Relaxed surfaces of MnGeO4 (P2/c)

Miller indices refer to the conventional cell with roughly a = 4.4 Å, b = 5.3 Å, c = 4.7 Å, beta = 90.2°. A slab's termination, or an adsorbate's site, needn't be the most stable one. Unless it was free, the lattice is the bulk crystal's, which may come from another functional.

A (110) slab (8 Ge, 8 Mn and 32 O atoms), relaxed in r2SCAN:
48
Lattice="4.783 0 0 0.0306 6.8422 0 0 0 26.6386" pbc="T T F"
O 2.655 6.712 7.148
O 4.488 3.301 7.178
O 2.009 2.372 7.799
O 0.361 5.763 7.839
Mn 1.116 4.029 7.929
Ge 1.277 0.632 7.987
O 4.426 1.13 8.581
Mn 3.604 2.856 8.706
O 2.795 4.54 8.665
Ge 3.584 6.221 8.688
O 0.39 3.6 9.497
O 2.05 0.17 9.559
O 2.782 2.57 10.469
O 4.44 5.993 10.455
O 0.397 1.601 11.244
Ge 1.254 3.328 11.19
O 2.048 5.025 11.244
Mn 1.227 6.726 11.195
O 4.449 3.814 12.024
O 2.793 0.385 12.069
Ge 3.616 2.076 12.13
Mn 3.636 5.53 12.108
O 2.063 2.844 12.827
O 0.421 6.277 12.826
O 4.453 1.818 13.813
O 2.812 5.251 13.811
Mn 1.239 2.565 14.53
Ge 1.258 6.019 14.509
O 2.051 0.868 14.57
O 0.425 4.281 14.615
Mn 3.647 1.369 15.444
O 2.827 3.07 15.395
Ge 3.621 4.767 15.449
O 4.477 6.494 15.394
O 0.434 2.102 16.183
O 2.093 5.525 16.17
O 2.794 1.083 17.08
O 4.485 4.495 17.142
Mn 1.271 5.239 17.932
Ge 1.291 1.874 17.951
O 2.08 3.555 17.974
O 0.418 0.123 18.058
Ge 3.567 0.621 18.652
Mn 3.758 4.066 18.709
O 4.514 2.332 18.8
O 2.866 5.723 18.84
O 2.219 1.383 19.49
O 0.387 4.794 19.461

A (111) slab (16 Ge, 16 Mn and 64 O atoms), relaxed in r2SCAN:
96
Lattice="6.8423 0 0 -1.4881 11.6416 0 0 0 24.8687" pbc="T T F"
O 3.567 4.305 7.178
O -0.598 10.126 7.178
O 2.277 2.124 7.474
O 4.954 7.945 7.474
O -0.109 1.029 7.584
O 2.568 6.849 7.584
O 1.018 4.468 8.033
O 3.695 10.289 8.033
Ge 0.642 2.57 8.106
Mn 3.811 2.76 8.054
Ge 3.319 8.391 8.106
Mn -0.354 8.58 8.054
O 5.733 3.414 8.168
O 1.568 9.234 8.168
Mn 2.789 5.275 8.448
Mn -1.376 11.096 8.448
Ge -0.626 5.104 8.719
Ge 2.051 10.924 8.719
O 4.245 0.984 8.869
O 0.08 6.805 8.869
O 4.509 5.786 9.124
O 0.344 11.607 9.124
O 3.177 3.613 9.497
O -0.989 9.434 9.497
O 0.861 2.376 9.922
O 3.538 8.197 9.922
O 6.442 0.168 10.219
O 2.277 5.989 10.219
O -0.15 4.876 10.458
O 2.527 10.697 10.458
Ge 4.778 0.769 10.748
Ge 0.613 6.59 10.748
Mn 1.295 0.733 10.771
Mn 3.972 6.553 10.771
O 5.226 2.57 10.903
O 1.061 8.391 10.903
O 3.032 1.472 11.145
O 5.709 7.293 11.145
Ge 3.482 3.272 11.325
Ge -0.683 9.092 11.325
Mn 0.096 3.24 11.381
Mn 2.773 9.061 11.381
O 4.244 4.936 11.699
O 0.079 10.757 11.699
O 1.797 3.88 11.885
O 4.474 9.701 11.885
O 0.537 1.641 12.254
O 3.214 7.461 12.254
O 5.01 0.472 12.615
O 0.844 6.293 12.615
O -0.416 4.053 12.984
O 2.262 9.874 12.984
O 3.98 2.997 13.17
O -0.186 8.818 13.17
Mn 1.285 4.693 13.488
Ge 4.741 4.662 13.544
Ge 0.576 10.483 13.544
Mn 3.963 10.514 13.488
O 2.514 0.641 13.723
O 5.192 6.462 13.723
O 2.998 5.363 13.965
O -1.167 11.184 13.965
Ge 0.768 1.344 14.12
Mn 4.251 1.38 14.097
Mn 0.086 7.201 14.097
Ge 3.445 7.164 14.12
O 1.532 3.057 14.411
O 4.209 8.878 14.411
O 5.947 1.945 14.65
O 1.781 7.765 14.65
O 0.52 5.557 14.946
O 3.197 11.378 14.946
O 5.047 4.321 15.372
O 0.882 10.141 15.372
O 3.714 2.147 15.745
O -0.451 7.968 15.745
O 1.301 1.128 16
O 3.978 6.949 16
Ge 2.007 2.83 16.15
Ge 4.684 8.651 16.15
Mn 5.434 2.658 16.421
Mn 1.269 8.479 16.421
O 2.49 4.52 16.701
O 5.167 10.34 16.701
O 0.363 3.465 16.836
Mn 4.412 5.174 16.815
Ge 0.739 5.363 16.763
O 3.04 9.286 16.836
Mn 0.247 10.995 16.815
Ge 3.416 11.184 16.763
O 5.656 1.084 17.285
O 1.491 6.905 17.285
O 5.947 5.81 17.395
O 1.782 11.63 17.395
O 4.656 3.628 17.69
O 0.491 9.449 17.69

A (101) slab (16 Ge, 16 Mn and 64 O atoms), relaxed in r2SCAN:
96
Lattice="8.3308 0 0 -1.5239 8.1902 0 0 0 26.1233" pbc="T T F"
O 6.157 0.701 6.861
O 1.23 4.796 6.861
O -0.101 2.731 7.347
O 3.302 6.826 7.347
Mn 1.653 2.969 7.522
O 3.776 3.03 7.483
O -1.152 7.125 7.483
Mn 5.057 7.064 7.522
O 1.902 1.213 7.653
Ge 4.999 1.689 7.669
O 5.305 5.308 7.653
Ge 0.071 5.784 7.669
O 5.92 2.868 8.668
O 0.993 6.963 8.668
Ge 1.207 0.115 8.911
O 4.215 0.677 8.91
Ge 4.61 4.21 8.911
O -0.713 4.773 8.91
Mn 7.76 2.894 9.05
Mn 2.832 6.989 9.05
O 7.957 1.024 9.286
O 1.276 3.171 9.284
O 3.029 5.119 9.286
O 4.679 7.266 9.284
O 3.748 3.001 10.24
O -1.179 7.097 10.24
O 2.105 0.901 10.453
O 5.509 4.996 10.453
Mn 3.967 1.148 10.692
Ge 2.257 4.031 10.668
Mn -0.96 5.243 10.692
Ge 5.66 8.127 10.668
O 5.86 1.25 10.947
O 7.473 3.375 10.898
O 0.933 5.345 10.947
O 2.546 7.47 10.898
O 8.099 1.001 11.932
O 3.172 5.096 11.932
O 1.544 2.978 12.051
O 4.948 7.073 12.051
Ge 6.789 2.317 12.248
Ge 1.862 6.412 12.248
Mn 1.623 1.1 12.252
Mn 5.026 5.195 12.252
O 3.483 1.362 12.474
O 6.886 5.457 12.474
O 5.256 3.339 12.569
O 0.328 7.435 12.569
O 5.949 1.196 13.554
O 7.721 3.174 13.649
O 1.021 5.291 13.554
O 2.794 7.269 13.649
Ge 4.415 2.218 13.875
Mn 1.251 3.435 13.872
Ge -0.512 6.313 13.875
Mn 4.654 7.53 13.872
O 1.33 1.558 14.073
O 4.733 5.653 14.073
O 3.105 3.534 14.192
O 6.509 7.63 14.192
O 3.731 1.161 15.226
O 5.344 3.286 15.176
O 7.135 5.256 15.226
O 0.417 7.381 15.176
Mn 7.237 3.387 15.431
Mn 2.31 7.482 15.431
Ge 0.617 0.504 15.455
Ge 4.02 4.599 15.455
O 0.768 3.634 15.67
O 4.172 7.73 15.67
O 7.456 1.534 15.883
O 2.529 5.629 15.884
O 1.598 1.364 16.839
O 3.248 3.511 16.837
O 5.001 5.459 16.839
O 6.651 7.607 16.837
Mn 3.445 1.641 17.073
Mn 6.848 5.737 17.073
Ge 6.594 0.325 17.213
O 6.99 3.858 17.213
Ge 1.667 4.42 17.213
O 2.062 7.953 17.213
O 5.284 1.668 17.455
O 0.357 5.763 17.455
Ge 6.206 2.846 18.454
O 0.972 3.322 18.47
Ge 1.278 6.942 18.454
O 4.375 7.417 18.47
O 7.429 1.506 18.641
Mn 1.22 1.566 18.601
O 2.502 5.601 18.641
Mn 4.624 5.661 18.601
O 2.975 1.804 18.776
O 6.378 5.899 18.776
O 5.047 3.834 19.263
O 0.12 7.93 19.263

A (11-1) slab (16 Ge, 16 Mn and 64 O atoms), relaxed in r2SCAN:
96
Lattice="6.8423 0 0 1.4026 11.7023 0 0 0 24.8108" pbc="T T F"
O 1.654 3.478 7.198
O 5.777 9.329 7.198
O 7.198 5.715 7.493
O 4.478 11.566 7.493
O 0.669 0.87 7.573
O 4.792 6.721 7.573
O 5.931 3.258 8.042
O 3.211 9.109 8.042
Mn 5.582 5.224 8.066
Mn 2.863 11.076 8.066
O 3.774 4.409 8.229
Ge 1.903 5 8.158
O 7.897 10.26 8.229
Ge 6.025 10.851 8.158
Ge 0.804 2.457 8.403
Ge 4.927 8.308 8.403
Mn 4.268 2.66 8.661
Mn 1.548 8.511 8.661
O 5.052 0.889 8.865
O 2.332 6.74 8.865
O 2.591 1.983 9.155
O 6.714 7.834 9.155
O 1.231 4.154 9.59
O 5.354 10.005 9.59
O 5.739 5.416 9.877
O 3.02 11.267 9.877
O 0.341 1.778 10.152
O 4.463 7.63 10.152
O 4.743 2.892 10.379
O 2.023 8.743 10.379
Mn 5.511 1.155 10.703
Mn 2.791 7.006 10.703
Ge 2.091 1.241 10.763
Ge 6.213 7.092 10.763
O 3.273 5.217 10.886
O 7.396 11.068 10.886
O 3.788 0.479 11.136
O 1.068 6.33 11.136
Mn 1.551 4.514 11.334
Ge 4.97 4.548 11.334
Ge 2.25 10.4 11.334
Mn 5.673 10.365 11.334
O 2.329 2.836 11.671
O 6.451 8.687 11.671
O 6.695 3.905 11.891
O 3.976 9.757 11.891
O 1.321 0.31 12.21
O 5.444 6.161 12.21
O 5.756 1.471 12.601
O 3.036 7.322 12.601
O 4.504 3.727 12.92
O 1.785 9.578 12.92
O 2.029 4.797 13.139
O 6.151 10.648 13.139
Mn 2.807 3.118 13.477
Ge 6.23 3.084 13.477
Ge 3.51 8.935 13.477
Mn 6.929 8.969 13.477
O 3.289 1.302 13.675
O 7.412 7.153 13.675
O 1.084 2.416 13.925
O 5.207 8.267 13.925
Ge 4.986 0.54 14.047
Ge 2.267 6.391 14.047
Mn 1.567 0.626 14.108
Mn 5.689 6.477 14.108
O 6.457 4.74 14.432
O 3.737 10.591 14.432
O 6.737 0.003 14.659
O 4.017 5.854 14.659
O 5.46 2.216 14.933
O 2.74 8.067 14.934
O 3.126 3.479 15.221
O 7.249 9.33 15.221
O 1.766 5.649 15.656
O 5.889 11.5 15.656
O 2.025 0.892 15.946
O 6.148 6.743 15.946
Mn 6.932 4.972 16.15
Mn 4.212 10.824 16.15
Ge 3.553 5.175 16.407
Ge 7.676 11.026 16.407
O 0.583 3.224 16.581
O 4.706 9.075 16.582
Mn 5.617 2.408 16.744
Ge 2.455 2.632 16.652
Mn 2.898 8.259 16.744
Ge 6.577 8.483 16.652
O 5.269 4.374 16.769
O 2.549 10.225 16.769
O 6.408 0.911 17.238
O 3.688 6.762 17.238
O 4.002 1.918 17.318
O 1.282 7.769 17.318
O 2.703 4.154 17.613
O 6.825 10.005 17.613
